Relaxed structures from a DFT study of an O vacancy near the interface of amorphous HfO2 on amorphous In3GaZn2O8

They can include metastable forms and reference structures, such as a clean host or a free molecule. Learned potentials proposed many of the starting structures, and made any amorphous part.

A periodic cell (Ga20Hf80In60O319Zn40), relaxed in HSE06:
519
Lattice="11 11 0 -11 11 0 0 0 26.6804" pbc="T T T"
O 4.348 5.79 0.325
In 1.716 9.243 0.273
O 4.332 16.775 0.326
In 1.717 20.243 0.264
O -5.954 11.025 0.528
O 5.037 11.04 0.539
O -7.523 8.286 0.716
O 3.48 8.293 0.717
Ga 0.829 4.076 0.752
Ga 0.831 15.078 0.756
O -0.495 5.393 0.921
O -0.492 16.396 0.915
In -1.36 1.825 0.955
In -1.362 12.825 0.959
O 0.403 7.786 1.121
Zn -5.934 12.882 1.11
Zn 5.064 12.898 1.117
O 0.411 18.784 1.112
O -3.971 5.31 1.432
Zn -4.099 7.399 1.425
Zn 6.901 7.398 1.418
O -3.966 16.311 1.422
O -3.572 9.675 1.469
O 7.428 9.678 1.465
O -2.147 7.358 1.566
O -2.144 18.36 1.553
In -1.391 9.399 1.797
In -1.393 20.402 1.791
O 0.598 2.59 1.909
O 0.697 10.216 1.902
In -9.101 11.946 1.934
In 1.901 11.945 1.938
O 0.599 13.59 1.911
O 0.694 21.216 1.894
O 1.94 5.069 1.962
In -6.154 9.523 1.962
In 4.849 9.528 1.963
O 1.937 16.065 1.973
In 3.66 6.532 2.104
In 3.661 17.527 2.108
Zn -3.786 11.415 2.307
Zn 7.213 11.417 2.308
In -2.105 5.28 2.359
Ga 0.732 6.462 2.403
O -7.443 13.158 2.435
O 3.557 13.159 2.442
Zn -5.062 15.137 2.438
In -2.103 16.28 2.352
Ga 0.733 17.464 2.401
O -1.768 11.414 2.485
O 9.231 11.417 2.481
O -4.552 13.291 2.512
O 6.448 13.294 2.516
Zn 5.942 15.141 2.462
O -1.826 3.219 2.777
O -5.624 7.631 2.759
O 5.379 7.634 2.753
O -1.826 14.218 2.771
O -7.895 10.413 2.922
O 3.107 10.413 2.928
Zn 3.023 3.824 3.277
O 2.116 7.366 3.262
Zn 3.023 14.824 3.284
O 2.117 18.368 3.26
O 4.605 5.045 3.438
O -5.239 10.713 3.548
O 4.604 16.045 3.452
O 5.764 10.712 3.552
O -0.51 5.985 3.659
In 1.522 9.255 3.701
O -0.512 16.991 3.653
In 1.518 20.257 3.692
O -0.754 9.106 3.888
Zn -6.8 11.848 3.851
Zn 4.204 11.848 3.854
O -0.758 20.109 3.88
In -0.002 3.365 4.009
Zn -3.234 13.448 3.974
Zn 7.767 13.453 3.978
In 0.003 14.357 4.003
O -3.11 5.641 4.247
O -3.11 16.642 4.237
O 0.647 1.296 4.308
O 0.649 12.288 4.312
In -1.072 11.124 4.53
In 9.928 11.129 4.524
In -5.244 6.595 4.674
In 5.754 6.593 4.661
In -1.777 7.399 4.681
In -1.781 18.401 4.672
O 1.844 4.008 4.759
O 1.846 14.999 4.768
O -3.735 8.114 4.867
O 7.261 8.113 4.866
O -3.004 11.688 4.949
O 7.995 11.691 4.945
In -4.388 9.95 5.327
In 6.617 9.95 5.332
O -7.55 12.331 5.503
O 3.456 12.322 5.51
O -1.199 3.696 5.648
O -1.201 14.693 5.635
O 3.817 6.919 5.674
O -9.179 9.298 5.737
O 1.83 9.296 5.747
O -3.937 14.108 5.683
O 7.063 14.112 5.688
O 3.816 17.918 5.673
Ga -2.913 4.671 5.863
Ga -2.914 15.668 5.85
In 2.587 5.277 6.225
In 2.598 16.268 6.231
O -6.286 9.725 6.313
O 4.723 9.72 6.326
In -9.493 12.133 6.255
In 1.514 12.125 6.257
O -4.689 16.528 6.347
O -4.683 5.535 6.365
Ga -7.669 8.481 6.51
Ga 3.338 8.477 6.524
O -0.36 11.019 6.532
O 10.629 11.036 6.528
O -1.117 18.929 6.549
O -1.106 7.918 6.559
Ga -6.766 11.419 6.914
Ga 4.243 11.415 6.922
Zn -5.502 14.607 6.868
Zn 5.508 14.613 6.89
Zn 0.31 9.16 6.99
In -3.397 12.434 6.963
In 7.612 12.438 6.957
Zn 0.297 20.176 6.977
O -3.588 10.37 7.207
O 7.424 10.374 7.211
O -5.455 12.587 7.395
O 5.555 12.583 7.402
O -2.191 16.317 7.445
O 3.828 4.274 7.489
O -2.19 5.318 7.461
O 1.01 5.524 7.494
O 3.833 15.275 7.509
O 1.015 16.522 7.487
In -0.434 3.981 7.677
In -0.428 14.977 7.655
O 0.835 2.258 7.92
O -8.293 11.293 7.901
O 2.719 11.291 7.916
O 0.845 13.258 7.911
Ga -1.858 18.047 7.941
Ga -1.855 7.05 7.956
O -1.931 2.316 8.071
O -1.928 13.315 8.062
Zn -4.613 6.063 8.193
Zn -4.638 17.064 8.166
O 2.813 19.124 8.244
O 2.816 8.116 8.257
In -0.716 11.562 8.562
In 10.289 11.583 8.572
O 7.531 7.561 8.739
O -3.456 7.568 8.753
O -4.67 15.089 8.801
O 6.343 15.086 8.81
O 0.467 9.751 8.877
O 0.463 20.774 8.858
Zn 1.461 6.726 8.995
Zn 1.473 17.742 8.978
In -3.992 9.676 9.094
In 7.026 9.67 9.098
O -0.611 7.026 9.317
Zn 2.142 12.951 9.347
O -0.599 18.029 9.287
Zn -5.589 12.33 9.419
Zn 5.425 12.33 9.421
Zn -8.882 12.935 9.358
In 4.303 4.466 9.536
In -8.391 9.797 9.522
In 2.595 9.795 9.533
O -6.036 10.406 9.571
O 5.011 10.399 9.58
In 4.317 15.482 9.557
O -1.977 10.039 9.736
O 9.029 10.049 9.743
O -3.718 12.232 9.701
O 7.291 12.253 9.733
In -2.987 14.357 9.732
In -2.976 3.363 9.753
O -0.971 4.246 9.8
O 5.267 6.421 9.821
O -0.973 15.254 9.772
O -5.693 6.412 9.858
O -7.03 13.462 9.878
O 4.002 13.471 9.894
O 2.689 16.71 10.238
O 2.66 5.643 10.252
Ga -0.523 8.804 10.288
Ga -0.504 19.811 10.261
O -0.587 1.207 10.521
O -0.577 12.194 10.496
O 1.332 8.005 10.712
O -8.701 11.45 10.737
O 2.321 11.47 10.741
O 1.307 19.056 10.703
Ga -1.201 5.924 10.812
Ga -1.21 16.918 10.774
In -3.95 7.083 11.031
In 7 7.053 10.987
In -7.169 7.213 11.131
In 3.769 7.188 11.104
O -4.426 9.063 11.116
O 1.675 14.027 11.134
O 1.643 2.957 11.194
O -2.982 5.278 11.184
O 6.632 9.071 11.165
O -2.989 16.27 11.175
In -2.475 11.588 11.25
In 8.518 11.585 11.263
O -1.849 18.673 11.325
O -1.82 7.692 11.406
O 3.553 9.148 11.534
Ga 5.146 10.129 11.54
Ga -5.858 10.154 11.546
In -0.375 14.043 11.511
In -0.399 3.034 11.583
O -7.451 9.161 11.577
O -2.486 13.703 11.721
O -2.497 2.708 11.77
Zn -10.254 11.394 11.85
Zn 0.758 11.403 11.85
In -7.448 12.915 11.921
In 3.55 12.935 11.925
O 4.054 4.056 12.101
In 2.043 4.772 12.111
O -0.164 9.698 12.067
O 4.031 15.089 12.12
In 2.029 15.843 12.068
O -0.212 20.701 12.086
O -0.118 5.214 12.174
O -5.593 11.901 12.213
O 5.407 11.882 12.238
O -0.125 16.262 12.159
O 5.395 6.749 12.532
O -5.577 6.762 12.57
In 1.327 8.316 12.78
In 1.338 19.359 12.773
Zn -2.973 4.208 12.907
Zn -2.909 15.171 12.905
O -3.04 10.664 12.959
O 8.055 10.708 13.047
O -0.067 12.642 13.083
In -1.893 19.803 13.084
O -0.199 1.516 13.165
Ga 5.007 5.082 13.244
O 2.608 6.588 13.18
In -1.791 8.891 13.219
O 2.606 17.63 13.17
Ga 4.968 16.112 13.282
O -8.401 12.001 13.56
O 2.621 12.027 13.594
O 5.176 9.838 13.658
O -5.774 9.883 13.688
O -4.566 15.114 13.799
O 6.377 15.098 13.813
O -0.262 7.447 13.855
O -0.303 18.54 13.86
O 1.237 3.916 13.953
Zn 5.867 8.041 13.978
Zn -5.094 8.082 13.98
O 1.281 15.051 13.968
O -3.238 7.767 14.106
O -3.272 18.72 14.099
Hf -4.557 11.412 14.21
Hf 6.326 11.402 14.216
Zn -7.596 10.385 14.327
Zn 3.343 10.366 14.332
O -1.819 4.59 14.417
Hf -0.03 5.549 14.367
O -1.708 15.468 14.413
Hf -0.037 16.64 14.368
Hf 1.162 13.18 14.568
Hf 1.177 2.014 14.686
O -8.764 8.794 14.662
O 2.214 8.765 14.667
Zn 9.75 11.737 14.708
O 4.318 5.269 14.972
O 4.315 16.315 15.022
O -5.765 12.924 15.094
O 5.211 12.932 15.102
Hf 3.132 6.948 15.286
Hf 3.142 18.019 15.337
O -10.523 10.963 15.403
Zn -0.855 11.13 15.356
O -2.832 11.422 15.393
O 8.033 11.432 15.424
Zn -2.715 6.716 15.566
Zn -2.731 17.71 15.595
O -0.578 2.441 15.666
O 4.869 7.948 15.67
O -6.096 7.995 15.669
O 1.495 5.892 15.824
O -0.454 13.23 15.757
Hf -5.165 14.892 15.763
Hf 5.807 14.899 15.779
O 1.473 16.969 15.813
O 5.749 10.727 16.15
O -5.081 10.782 16.204
O -8.543 13.375 16.229
O 2.468 13.398 16.193
O -1.007 16.933 16.231
O -0.997 5.934 16.252
O -7.863 10.728 16.288
O 2.958 10.765 16.274
Hf -1.763 3.863 16.437
O -4.037 5.439 16.39
O -3.491 13.801 16.362
O 7.47 13.809 16.405
Hf -1.668 14.756 16.407
O -4.105 16.481 16.385
Hf -9.613 9.748 16.662
Hf 1.426 9.559 16.794
Hf -6.637 12.223 16.836
Hf 4.289 12.213 16.819
O -3.354 7.925 17.081
O 7.639 7.946 17.062
Hf -5.178 8.934 17.203
Hf 5.799 8.915 17.194
O 2.463 7.837 17.259
Hf -3.229 11.898 17.283
Hf 7.78 11.935 17.342
O -6.327 14.389 17.336
O 4.636 14.388 17.345
O 2.506 18.845 17.275
O -0.203 19.293 17.375
O -0.212 8.232 17.452
O 0.136 4.111 17.6
Hf 0.607 6.338 17.642
O -1.512 10.678 17.649
O 0.152 15.103 17.573
Hf 0.644 17.424 17.641
O 9.466 10.696 17.678
Hf 2.028 3.306 17.911
Hf 2.026 14.301 17.882
O -2.354 4.663 18.228
O -1.746 13.073 18.228
O -2.351 15.632 18.151
O -1.757 2.085 18.255
O -5.057 12.271 18.324
O 5.92 12.263 18.307
Hf -3.899 16.997 18.344
Hf -1.959 19.817 18.334
Hf -3.917 6.019 18.354
O -5.682 7.387 18.43
O 5.314 7.389 18.446
Hf -1.968 8.795 18.375
O -6.49 9.89 18.526
O 4.477 9.885 18.52
O -3.763 10.023 18.532
O 7.205 10.033 18.505
O 1.28 10.609 18.497
O -9.704 10.677 18.469
O 2.174 5.18 18.707
O -7.63 12.892 18.681
O 3.35 12.867 18.666
O 2.178 16.178 18.694
O 0.9 2.137 19.124
O 0.898 13.11 19.103
Hf -0.505 0.565 19.23
Hf -0.523 11.573 19.236
O -5.005 15.797 19.327
O 5.982 15.793 19.319
Hf -0.942 3.676 19.444
Hf -7.381 8.145 19.373
Hf 5.23 13.986 19.438
Hf -0.955 14.683 19.415
O -0.305 5.877 19.524
O -2.649 7.181 19.515
Hf 3.67 8.147 19.462
Hf -5.752 13.989 19.45
O -0.313 16.87 19.492
O -2.639 18.189 19.485
O 1.503 18.716 19.739
O 1.553 7.737 19.804
O -0.99 9.5 20.015
Hf -5.095 10.698 20.035
Hf 5.884 10.704 20.016
O -0.979 20.493 19.994
Hf -8.493 11.672 20.085
Hf 2.488 11.688 20.101
O -4.17 13.432 20.517
O 6.82 13.424 20.501
Hf 1.546 5.787 20.645
Hf 1.535 16.777 20.621
O 3.63 17.562 20.645
O -1.157 1.939 20.708
O -2.277 4.492 20.743
O 3.654 6.521 20.663
O -8.276 9.707 20.73
O -6.48 12.031 20.726
O 4.506 12.04 20.722
O -1.177 12.955 20.693
O -2.304 15.513 20.694
O 2.722 9.745 20.784
O -5.919 9.033 20.908
O 5.058 9.024 20.912
O 0.498 3.993 21.037
O -10.35 11.185 20.999
O 0.626 11.202 21.008
O 0.479 14.993 21.021
O 4.301 14.688 21.146
Hf -1.692 17.343 21.129
Hf -1.69 6.336 21.159
Hf 0.714 9.087 21.206
O -6.684 14.683 21.165
Hf 0.713 20.073 21.184
O -3.671 10.639 21.391
O 7.305 10.62 21.371
O -8.688 12.922 21.714
O 2.292 12.937 21.721
O 0.115 6.983 21.892
O 0.114 17.982 21.869
Hf -3.503 14.489 21.993
Hf 7.475 14.479 21.989
Hf 0.334 2.147 22.076
O -2.949 7.608 22.105
Hf 0.304 13.158 22.082
O -2.946 18.608 22.094
Hf 4.396 16.496 22.221
Hf 4.401 5.484 22.256
O -4.586 5.207 22.387
O -4.581 16.209 22.395
O 2.263 5.64 22.546
O 2.261 16.635 22.522
Hf -7.088 9.138 22.59
Hf 3.897 9.16 22.626
Hf -2.781 9.522 22.668
Hf 8.216 9.523 22.657
Hf -6.837 13.142 22.657
Hf 4.147 13.158 22.657
O 1.965 8.57 22.842
O -0.765 9.4 22.808
O 1.97 19.562 22.814
O -0.769 20.403 22.791
O -2.137 5.369 23.084
O -6.784 11.031 23.119
O 4.208 11.055 23.132
O -2.131 16.352 23.056
O -2.119 2.623 23.276
O -6.197 7.37 23.265
O 4.791 7.384 23.277
O -4.796 13.361 23.255
O 6.187 13.357 23.257
O -2.09 13.615 23.268
O 4.04 15.056 23.631
O 0.605 0.679 23.717
O 4.04 4.039 23.652
O 0.597 11.687 23.725
O 0.42 3.246 23.815
Hf -3.734 6.587 23.804
Hf 1.35 6.869 23.831
O 0.429 14.26 23.817
Hf -3.719 17.583 23.797
Hf 1.359 17.867 23.813
O -2.375 10.912 24.248
O 8.621 10.915 24.238
O -3.714 8.648 24.266
O 7.296 8.643 24.258
Hf -1.284 4.214 24.551
O -7.791 12.815 24.559
O 3.211 12.842 24.57
Hf -1.279 15.224 24.551
Hf -0.48 10.253 24.696
Hf -3.453 12.7 24.667
Hf 7.537 12.705 24.673
Hf -0.481 21.251 24.681
O -7.245 9.201 24.844
O -0.062 5.911 24.915
O 3.757 9.221 24.854
O -4.858 11.2 24.942
O 6.142 11.194 24.947
O -0.055 16.916 24.903
O -5.239 5.807 25.006
O 5.767 5.815 24.998
O 2.816 6.315 25.05
O 2.818 17.31 25.034
O 0.594 8.51 25.248
O 0.597 19.511 25.235
Hf 1.173 1.903 25.258
Hf -6.868 11.115 25.265
Hf 4.133 11.138 25.279
Hf 1.168 12.912 25.262
O -2.963 3.511 25.485
O -2.581 6.253 25.484
O -2.968 14.513 25.464
O -2.562 17.236 25.466
Hf 3.847 4.349 25.616
Hf -6.505 7.396 25.594
Hf 4.501 7.404 25.588
Hf 3.85 15.34 25.6
Hf -3.698 9.899 26.078
Hf 7.311 9.898 26.072
O -0.148 0.575 26.186
O -0.406 3.126 26.207
O -1.696 9.157 26.219
O -0.15 11.58 26.196
O -0.41 14.129 26.207
O -1.691 20.155 26.21
O 2.161 3.516 26.277
Zn -4.24 4.688 26.312
O 2.159 14.524 26.279
Zn -4.24 15.686 26.302
Hf -0.972 7.114 26.366
O -5.739 14.204 26.42
O 5.267 14.189 26.398
Hf -0.961 18.117 26.358
O 6.054 8.313 26.549
O -8.618 11.294 26.507
O 2.377 11.301 26.509
O -4.95 8.308 26.554
O -3.04 11.971 26.623
O 7.965 11.966 26.621
